Relaxed crystal structures

PmPd2Cu3 (Imm2), relaxed in r2SCAN:
{"group": "Imm2", "cell": {"a": 4.894, "b": 5.444, "c": 7.227}, "sites": [["Pm", "2a", 0, 0, 0], ["Pd", "4d", 0, 0.2471, 0.3648], ["Cu", "2b", 0, 0.5, 0.7805], ["Cu", "4c", 0.2507, 0, 0.6122]]}

HgPd2Te3 (P-3m1), relaxed in r2SCAN:
{"group": "P-3m1", "cell": {"a": 7.993, "c": 5.459}, "sites": [["Pd", "1a", 0, 0, 0], ["Pd", "3e", 0.5, 0, 0], ["Hg", "2d", "1/3", "2/3", 0.3225], ["Te", "6i", 0.8282, 0.1718, 0.2432]]}

TlPd2Te3 (P-3m1), relaxed in r2SCAN:
{"group": "P-3m1", "cell": {"a": 7.992, "c": 5.948}, "sites": [["Pd", "1a", 0, 0, 0], ["Pd", "3e", 0.5, 0, 0], ["Tl", "2d", "1/3", "2/3", 0.3148], ["Te", "6i", 0.8304, 0.1696, 0.2255]]}

TlPd2Te3 (R-3m), relaxed in r2SCAN:
{"group": "R-3m", "cell": {"a": 7.902, "c": 19.08}, "sites": [["Pd", "3a", 0, 0, 0], ["Pd", "9e", 0.5, 0, 0], ["Tl", "6c", 0, 0, 0.2294], ["Te", "18h", 0.1691, 0.8309, 0.0717]]}

Pd2InTe3 (R-3m), relaxed in r2SCAN:
{"group": "R-3m", "cell": {"a": 7.887, "c": 18.725}, "sites": [["Pd", "3a", 0, 0, 0], ["Pd", "9e", 0.5, 0, 0], ["In", "6c", 0, 0, 0.2393], ["Te", "18h", 0.1684, 0.8316, 0.0741]]}
